Relaxed structures from a DFT study of the bcc Mo(110) / B20 PdAl(001) junction

They can include metastable forms and reference structures, such as a clean host or a free molecule. Learned potentials proposed many of the starting structures, and made any amorphous part.

The stack (48 Al, 99 Mo and 48 Pd atoms), relaxed in r2SCAN under constraints:
195
Lattice="10.8971 0 0 -4.4498 12.9592 0 0 0 33" pbc="T T F"
Mo 0.917 1.296 6.5
Mo 3.641 1.296 6.5
Mo 6.366 1.296 6.5
Mo 9.09 1.296 6.5
Mo 0.027 3.888 6.5
Mo 2.751 3.888 6.5
Mo 5.476 3.888 6.5
Mo 8.2 3.888 6.5
Mo -0.863 6.48 6.5
Mo 1.862 6.48 6.5
Mo 4.586 6.48 6.5
Mo 7.31 6.48 6.5
Mo -1.753 9.071 6.5
Mo 0.972 9.071 6.5
Mo 3.696 9.071 6.5
Mo 6.42 9.071 6.5
Mo -2.643 11.663 6.5
Mo 0.082 11.663 6.5
Mo 2.806 11.663 6.5
Mo 5.53 11.663 6.5
Mo 0 0 8.724
Mo 2.724 0 8.724
Mo 5.449 0 8.724
Mo 8.173 0 8.724
Mo -0.89 2.592 8.724
Mo 1.834 2.592 8.724
Mo 4.559 2.592 8.724
Mo 7.283 2.592 8.724
Mo -1.78 5.184 8.724
Mo 0.944 5.184 8.724
Mo 3.669 5.184 8.724
Mo 6.393 5.184 8.724
Mo -2.67 7.776 8.724
Mo 0.054 7.776 8.724
Mo 2.779 7.776 8.724
Mo 5.503 7.776 8.724
Mo -3.56 10.367 8.724
Mo -0.836 10.367 8.724
Mo 1.889 10.367 8.724
Mo 4.613 10.367 8.724
Mo 3.634 1.292 10.942
Mo 6.361 1.299 10.943
Mo 2.74 3.887 10.936
Mo 5.473 3.894 10.948
Mo 1.86 6.48 10.938
Mo 4.595 6.479 10.936
Mo 0.972 9.072 10.937
Mo 0.088 11.663 10.949
Mo 2.814 11.663 10.948
Mo 0.909 1.291 10.959
Mo 9.097 1.303 10.957
Mo 0.018 3.907 10.962
Mo 8.203 3.891 10.956
Mo -0.872 6.485 10.957
Mo 7.314 6.485 10.96
Mo -1.75 9.065 10.958
Mo 3.708 9.053 10.966
Mo 6.425 9.067 10.967
Mo -2.644 11.657 10.954
Mo 5.524 11.654 10.953
Mo 4.522 2.599 13.139
Mo 3.614 5.197 13.133
Mo 0.007 0.007 13.197
Mo 8.15 0.014 13.171
Mo 1.79 2.614 13.15
Mo 7.272 2.587 13.166
Mo 9.995 2.58 13.196
Mo -1.788 5.213 13.2
Mo 0.919 5.206 13.184
Mo 6.404 5.183 13.17
Mo 0.101 7.746 13.159
Mo -2.659 7.777 13.201
Mo 2.781 7.768 13.164
Mo 5.534 7.77 13.221
Mo -3.551 10.369 13.181
Mo -0.807 10.378 13.162
Mo 1.931 10.359 13.157
Mo 4.641 10.363 13.193
Mo -1.726 12.955 13.18
Mo 0.991 12.953 13.166
Mo 3.562 1.364 15.24
Mo 4.455 6.33 15.198
Mo -1.62 9.11 15.193
Mo 5.373 3.849 15.291
Mo 8.1 3.791 15.294
Mo 0.033 3.976 15.321
Mo 1.138 9.142 15.276
Mo 2.756 11.613 15.303
Mo 5.538 11.699 15.271
Mo 0.897 1.232 15.374
Mo 6.309 1.38 15.364
Mo 2.689 4.002 15.358
Mo 3.775 9 15.443
Mo 0.121 11.619 15.391
Mo 9.06 1.283 15.456
Mo -0.841 6.502 15.486
Mo 7.407 6.522 15.456
Mo 6.416 9.013 15.462
Mo -2.585 11.664 15.465
Pd 2.08 6.874 16.879
Pd 4.284 0.337 17.548
Al 2.4 2.376 17.477
Al 9.077 4.637 17.513
Pd 6.401 4.838 17.471
Al 0.029 8.666 17.493
Al 6.925 0.08 17.562
Pd -0.214 2.516 17.56
Al 4.692 6.827 17.63
Pd -2.557 8.898 17.576
Al 6.759 10.906 17.571
Pd 4.138 11.039 17.562
Al 5.253 2.597 18.006
Al 0.979 4.828 17.96
Al 9.665 0.339 18.129
Pd 7.854 2.382 18.091
Al -1.345 11.138 18.083
Pd 1.402 0.167 18.227
Pd 3.559 4.591 18.164
Al 2.87 8.932 18.157
Pd 1.262 10.871 18.156
Al 7.379 6.894 18.427
Pd -0.842 6.649 18.464
Pd 5.629 8.858 18.472
Pd 5.926 0.649 19.818
Al 3.298 0.845 19.838
Pd 1.531 2.822 19.787
Al 1.118 7.271 19.823
Pd -0.72 9.273 19.831
Al 9.783 2.991 19.856
Pd 8.06 4.924 19.868
Al 5.435 5.134 19.858
Pd 3.653 7.117 19.864
Pd 5.82 11.462 19.878
Al 3.2 11.608 19.862
Al 7.584 9.497 19.953
Al 0.484 0.617 20.681
Pd 8.726 0.824 20.722
Al 6.991 2.741 20.687
Pd 4.354 2.981 20.713
Al 2.625 4.9 20.686
Pd 2.098 9.448 20.725
Al 0.389 11.398 20.658
Pd -2.235 11.639 20.74
Pd 0.003 5.109 20.754
Al -1.748 7.059 20.798
Pd 6.479 7.296 20.812
Al 4.725 9.246 20.78
Pd 4.161 0.386 22.218
Al 2.381 2.352 22.248
Pd -0.211 2.54 22.227
Pd 6.307 4.696 22.232
Pd 1.932 6.867 22.233
Pd 4.063 11.199 22.249
Al 6.749 0.196 22.259
Al 8.917 4.496 22.282
Al 4.517 6.652 22.295
Al 0.154 8.831 22.273
Pd -2.436 9.037 22.267
Al 6.678 11.004 22.284
Pd 1.333 0.204 23.196
Al 9.589 0.455 23.16
Pd 7.856 2.364 23.196
Al 5.215 2.615 23.16
Pd 3.482 4.524 23.196
Al 0.841 4.775 23.16
Pd -0.892 6.684 23.196
Al 7.364 6.935 23.16
Pd 5.631 8.844 23.196
Al 2.99 9.095 23.16
Pd 1.257 11.004 23.196
Al -1.384 11.255 23.16
Pd 5.887 0.645 24.634
Pd 1.513 2.805 24.634
Pd 8.036 4.965 24.634
Pd 3.662 7.125 24.634
Pd -0.712 9.284 24.634
Pd 5.812 11.444 24.634
Al 3.314 0.862 24.669
Al 9.838 3.022 24.669
Al 5.464 5.182 24.669
Al 1.09 7.342 24.669
Al 7.613 9.502 24.669
Al 3.239 11.661 24.669
Al 0.457 0.596 25.599
Pd 8.712 0.847 25.635
Al 6.98 2.756 25.599
Pd 4.338 3.006 25.635
Al 2.606 4.915 25.599
Pd -0.036 5.166 25.635
Al -1.768 7.075 25.599
Pd 6.487 7.326 25.635
Al 4.755 9.235 25.599
Pd 2.114 9.486 25.635
Al 0.381 11.395 25.599
Pd -2.26 11.646 25.635

The stack (46 Al, 100 Mo and 46 Pd atoms), relaxed in r2SCAN under constraints:
192
Lattice="10.8971 0 0 -4.4498 12.9592 0 0 0 33" pbc="T T F"
Mo 0.917 1.296 6.5
Mo 3.641 1.296 6.5
Mo 6.366 1.296 6.5
Mo 9.09 1.296 6.5
Mo 0.027 3.888 6.5
Mo 2.751 3.888 6.5
Mo 5.476 3.888 6.5
Mo 8.2 3.888 6.5
Mo -0.863 6.48 6.5
Mo 1.862 6.48 6.5
Mo 4.586 6.48 6.5
Mo 7.31 6.48 6.5
Mo -1.753 9.071 6.5
Mo 0.972 9.071 6.5
Mo 3.696 9.071 6.5
Mo 6.42 9.071 6.5
Mo -2.643 11.663 6.5
Mo 0.082 11.663 6.5
Mo 2.806 11.663 6.5
Mo 5.53 11.663 6.5
Mo 0 0 8.724
Mo 2.724 0 8.724
Mo 5.449 0 8.724
Mo 8.173 0 8.724
Mo -0.89 2.592 8.724
Mo 1.834 2.592 8.724
Mo 4.559 2.592 8.724
Mo 7.283 2.592 8.724
Mo -1.78 5.184 8.724
Mo 0.944 5.184 8.724
Mo 3.669 5.184 8.724
Mo 6.393 5.184 8.724
Mo -2.67 7.776 8.724
Mo 0.054 7.776 8.724
Mo 2.779 7.776 8.724
Mo 5.503 7.776 8.724
Mo -3.56 10.367 8.724
Mo -0.836 10.367 8.724
Mo 1.889 10.367 8.724
Mo 4.613 10.367 8.724
Mo 9.079 1.311 10.949
Mo -1.745 9.065 10.942
Mo 0.97 9.068 10.943
Mo 3.695 9.065 10.947
Mo 6.427 9.066 10.939
Mo -2.645 11.674 10.938
Mo 2.8 11.669 10.949
Mo 5.523 11.668 10.933
Mo 0.912 1.309 10.959
Mo 3.636 1.308 10.966
Mo 6.354 1.311 10.951
Mo 0.03 3.888 10.972
Mo 2.75 3.889 10.964
Mo 5.474 3.885 10.965
Mo 8.197 3.889 10.96
Mo -0.849 6.46 10.957
Mo 1.866 6.469 10.953
Mo 4.591 6.468 10.954
Mo 7.321 6.464 10.954
Mo 0.077 11.673 10.951
Mo 8.135 0.01 13.133
Mo 10.865 0.008 13.131
Mo -2.645 7.752 13.141
Mo -0.849 10.374 13.147
Mo 7.326 10.371 13.13
Mo 2.72 0.01 13.211
Mo 5.425 0.002 13.18
Mo 1.824 2.596 13.232
Mo 4.539 2.604 13.204
Mo 7.283 2.614 13.19
Mo 9.961 2.627 13.202
Mo -1.757 5.156 13.239
Mo 0.962 5.167 13.221
Mo 3.681 5.184 13.186
Mo 6.417 5.152 13.2
Mo 0.082 7.759 13.163
Mo 2.786 7.782 13.159
Mo 5.531 7.785 13.159
Mo 1.884 10.376 13.173
Mo 4.615 10.359 13.154
Mo -1.793 9.044 15.22
Mo 5.501 11.711 15.238
Mo 0.759 1.264 15.255
Mo 6.343 1.337 15.302
Mo 1.856 6.431 15.34
Mo 4.677 6.557 15.254
Mo 6.467 9.038 15.336
Mo 0.982 9.14 15.326
Mo 2.774 11.608 15.313
Mo 9.037 1.311 15.355
Mo 2.77 3.855 15.442
Mo 5.441 3.86 15.399
Mo -0.777 6.454 15.368
Mo 7.392 6.517 15.364
Mo 3.733 9.085 15.414
Mo 0.028 11.648 15.398
Mo -2.656 11.726 15.355
Mo 3.712 1.278 15.502
Mo 0.021 3.871 15.588
Mo 8.196 3.909 15.61
Pd 1.833 1.857 17.429
Al 6.231 5.456 17.446
Al 4.121 12.615 17.443
Pd 3.679 5.826 17.509
Al 2.118 7.999 17.491
Pd -0.598 8.197 17.512
Al -2.364 10.202 17.507
Pd 5.892 10.447 17.534
Pd 1.487 12.832 17.463
Al 7.159 2.234 17.81
Al -1.857 5.806 17.776
Al 4.895 8.154 17.837
Al -3.959 12.728 17.84
Pd 9.785 1.909 17.919
Pd 0.8 5.812 17.968
Pd 7.467 7.944 18.008
Al 0.456 10.507 17.956
Pd -1.296 12.451 17.976
Pd 3.043 10.323 18.063
Al 2.425 3.961 18.241
Pd -1.049 4.253 19.611
Pd 5.481 6.368 19.649
Al 4.997 0.185 19.708
Pd 3.346 2.095 19.736
Al 0.686 2.302 19.674
Al 7.26 4.4 19.693
Al 2.807 6.592 19.74
Pd 1.104 8.599 19.712
Al -1.571 8.77 19.739
Pd -3.31 10.773 19.722
Pd 3.199 12.933 19.691
Al 4.923 10.972 19.752
Al -0.001 6.374 20.45
Pd 10.504 0.153 20.536
Al 8.809 2.077 20.457
Pd 6.182 2.286 20.498
Al 4.46 4.199 20.486
Pd 8.289 6.568 20.53
Al 6.542 8.526 20.474
Pd 3.925 8.749 20.532
Al 2.167 10.715 20.534
Pd -0.466 10.934 20.549
Al -2.203 12.872 20.493
Pd 1.746 4.451 20.618
Al 4.2 1.664 22.093
Pd 1.561 1.848 22.06
Al -0.217 3.811 22.081
Pd 8.115 4.003 22.054
Al 6.339 5.971 22.089
Pd 3.747 6.157 22.053
Al 1.967 8.124 22.098
Pd -0.643 8.317 22.051
Al -2.42 10.294 22.097
Pd 5.867 10.486 22.053
Al 4.095 12.474 22.089
Pd 1.494 12.659 22.058
Pd 9.653 1.668 23.006
Al 7.012 1.919 22.97
Pd 5.279 3.828 23.006
Al 2.638 4.079 22.97
Pd 0.905 5.988 23.006
Al -1.736 6.239 22.97
Pd 7.428 8.148 23.006
Al 4.787 8.399 22.97
Pd 3.054 10.308 23.006
Al 0.413 10.559 22.97
Pd -1.32 12.468 23.006
Al -3.961 12.719 22.97
Pd 3.311 2.109 24.444
Pd -1.063 4.269 24.444
Pd 5.46 6.429 24.444
Pd 1.086 8.589 24.444
Pd -3.288 10.748 24.444
Pd 3.235 12.908 24.444
Al 5.112 0.166 24.478
Al 0.738 2.326 24.478
Al 7.261 4.486 24.478
Al 2.887 6.646 24.478
Al -1.487 8.806 24.478
Al 5.036 10.965 24.478
Pd 10.51 0.151 25.445
Al 8.777 2.06 25.408
Pd 6.136 2.311 25.445
Al 4.403 4.219 25.408
Pd 1.762 4.47 25.445
Al 0.029 6.379 25.408
Pd 8.285 6.63 25.445
Al 6.552 8.539 25.408
Pd 3.911 8.79 25.445
Al 2.178 10.699 25.408
Pd -0.463 10.95 25.445
Al -2.196 12.859 25.408

One of the parted halves (100 Mo atoms), relaxed in r2SCAN with the first 40 atoms held:
100
Lattice="10.8971 0 0 -4.4498 12.9592 0 0 0 33" pbc="T T F"
Mo 0.917 1.296 6.5
Mo 3.641 1.296 6.5
Mo 6.366 1.296 6.5
Mo 9.09 1.296 6.5
Mo 0.027 3.888 6.5
Mo 2.751 3.888 6.5
Mo 5.476 3.888 6.5
Mo 8.2 3.888 6.5
Mo -0.863 6.48 6.5
Mo 1.862 6.48 6.5
Mo 4.586 6.48 6.5
Mo 7.31 6.48 6.5
Mo -1.753 9.071 6.5
Mo 0.972 9.071 6.5
Mo 3.696 9.071 6.5
Mo 6.42 9.071 6.5
Mo -2.643 11.663 6.5
Mo 0.082 11.663 6.5
Mo 2.806 11.663 6.5
Mo 5.53 11.663 6.5
Mo 0 0 8.724
Mo 2.724 0 8.724
Mo 5.449 0 8.724
Mo 8.173 0 8.724
Mo -0.89 2.592 8.724
Mo 1.834 2.592 8.724
Mo 4.559 2.592 8.724
Mo 7.283 2.592 8.724
Mo -1.78 5.184 8.724
Mo 0.944 5.184 8.724
Mo 3.669 5.184 8.724
Mo 6.393 5.184 8.724
Mo -2.67 7.776 8.724
Mo 0.054 7.776 8.724
Mo 2.779 7.776 8.724
Mo 5.503 7.776 8.724
Mo -3.56 10.367 8.724
Mo -0.836 10.367 8.724
Mo 1.889 10.367 8.724
Mo 4.613 10.367 8.724
Mo 0.918 1.296 10.949
Mo 3.642 1.296 10.949
Mo 6.366 1.296 10.949
Mo 9.09 1.296 10.949
Mo 0.027 3.888 10.949
Mo 2.752 3.888 10.949
Mo 5.476 3.888 10.949
Mo 8.2 3.888 10.949
Mo -0.862 6.48 10.949
Mo 1.862 6.48 10.949
Mo 4.586 6.48 10.949
Mo 7.31 6.48 10.949
Mo -1.752 9.071 10.949
Mo 0.972 9.072 10.949
Mo 3.696 9.071 10.949
Mo 6.42 9.072 10.949
Mo -2.643 11.663 10.949
Mo 0.082 11.663 10.949
Mo 2.806 11.663 10.949
Mo 5.53 11.663 10.949
Mo 0 0 13.189
Mo 2.725 0 13.189
Mo 5.449 0 13.189
Mo 8.173 0 13.189
Mo -0.89 2.592 13.189
Mo 1.834 2.592 13.189
Mo 4.559 2.591 13.189
Mo 7.283 2.592 13.189
Mo -1.779 5.183 13.188
Mo 0.945 5.183 13.188
Mo 3.669 5.184 13.189
Mo 6.393 5.183 13.189
Mo -2.67 7.775 13.189
Mo 0.055 7.775 13.189
Mo 2.779 7.775 13.189
Mo 5.503 7.776 13.188
Mo -3.559 10.367 13.189
Mo -0.835 10.367 13.189
Mo 1.889 10.368 13.189
Mo 4.614 10.367 13.189
Mo 0.918 1.296 15.295
Mo 3.643 1.295 15.296
Mo 6.367 1.296 15.297
Mo 9.09 1.297 15.297
Mo 0.028 3.888 15.297
Mo 2.752 3.889 15.296
Mo 5.478 3.888 15.295
Mo 8.202 3.888 15.296
Mo -0.861 6.479 15.295
Mo 1.863 6.479 15.297
Mo 4.586 6.48 15.296
Mo 7.31 6.48 15.295
Mo -1.753 9.071 15.296
Mo 0.972 9.071 15.295
Mo 3.698 9.07 15.296
Mo 6.421 9.071 15.297
Mo -2.642 11.661 15.296
Mo 0.082 11.663 15.297
Mo 2.806 11.664 15.296
Mo 5.531 11.662 15.295

One of the parted halves (48 Al and 48 Pd atoms), relaxed in r2SCAN with the first 36 atoms held:
96
Lattice="10.8971 0 0 -4.4498 12.9592 0 0 0 33" pbc="T T F"
Al 10.319 1.376 23.23
Al 5.945 3.536 23.23
Al 1.571 5.696 23.23
Al 8.094 7.856 23.23
Al 3.72 10.015 23.23
Al -0.654 12.175 23.23
Pd 2.063 1.125 23.266
Pd 8.586 3.285 23.266
Pd 4.212 5.445 23.266
Pd -0.162 7.605 23.266
Pd 6.361 9.764 23.266
Pd 1.987 11.924 23.266
Pd 6.617 1.566 24.704
Al 4.044 1.783 24.739
Pd 2.243 3.726 24.704
Al -0.33 3.943 24.739
Pd 8.766 5.885 24.704
Al 6.193 6.102 24.739
Pd 4.392 8.045 24.704
Al 1.819 8.262 24.739
Pd 0.018 10.205 24.704
Al -2.554 10.422 24.739
Pd 6.542 12.365 24.704
Al 3.969 12.582 24.739
Al 1.186 1.516 25.669
Pd 9.442 1.767 25.705
Al 7.71 3.676 25.669
Pd 5.068 3.927 25.705
Al 3.336 5.836 25.669
Pd 0.694 6.087 25.705
Al -1.038 7.996 25.669
Pd 7.217 8.247 25.705
Al 5.485 10.156 25.669
Pd 2.843 10.407 25.705
Al 1.111 12.316 25.669
Pd -1.531 12.567 25.705
Al 7.6 1.086 17.599
Pd 4.962 1.378 17.566
Al 3.227 3.246 17.599
Pd 0.589 3.537 17.566
Al -1.147 5.406 17.599
Pd 7.112 5.697 17.566
Al 5.376 7.565 17.599
Pd 2.737 7.858 17.566
Al 1.001 9.725 17.599
Pd -1.638 10.017 17.565
Al -3.373 11.885 17.599
Pd 4.886 12.177 17.566
Al 10.365 1.406 18.309
Al 5.991 3.567 18.309
Al 1.617 5.726 18.309
Al 8.14 7.886 18.31
Al 3.766 10.046 18.31
Al -0.608 12.205 18.309
Pd 2.067 1.127 18.396
Pd 8.591 3.287 18.396
Pd 4.217 5.447 18.396
Pd -0.158 7.608 18.397
Pd 6.365 9.767 18.396
Pd 1.991 11.927 18.396
Pd 6.651 1.562 19.92
Al 4.048 1.745 19.911
Pd 2.278 3.722 19.919
Al -0.326 3.905 19.912
Pd 8.801 5.881 19.92
Al 6.197 6.065 19.912
Pd 4.427 8.041 19.919
Al 1.823 8.225 19.912
Pd 0.052 10.201 19.919
Al -2.552 10.384 19.911
Pd 6.575 12.361 19.92
Al 3.972 12.545 19.912
Al 1.21 1.517 20.801
Pd 9.463 1.739 20.823
Al 7.733 3.676 20.801
Pd 5.089 3.899 20.823
Al 3.359 5.836 20.801
Pd 0.715 6.059 20.823
Al -1.015 7.996 20.801
Pd 7.238 8.218 20.823
Al 5.508 10.156 20.801
Pd 2.864 10.378 20.823
Al 1.134 12.316 20.801
Pd -1.51 12.538 20.823
Al 7.477 1.113 22.341
Pd 4.881 1.315 22.304
Al 3.103 3.273 22.341
Pd 0.508 3.475 22.304
Al -1.271 5.433 22.341
Pd 7.031 5.635 22.305
Al 5.252 7.593 22.341
Pd 2.657 7.795 22.304
Al 0.878 9.753 22.341
Pd -1.718 9.955 22.304
Al -3.496 11.913 22.341
Pd 4.806 12.115 22.304
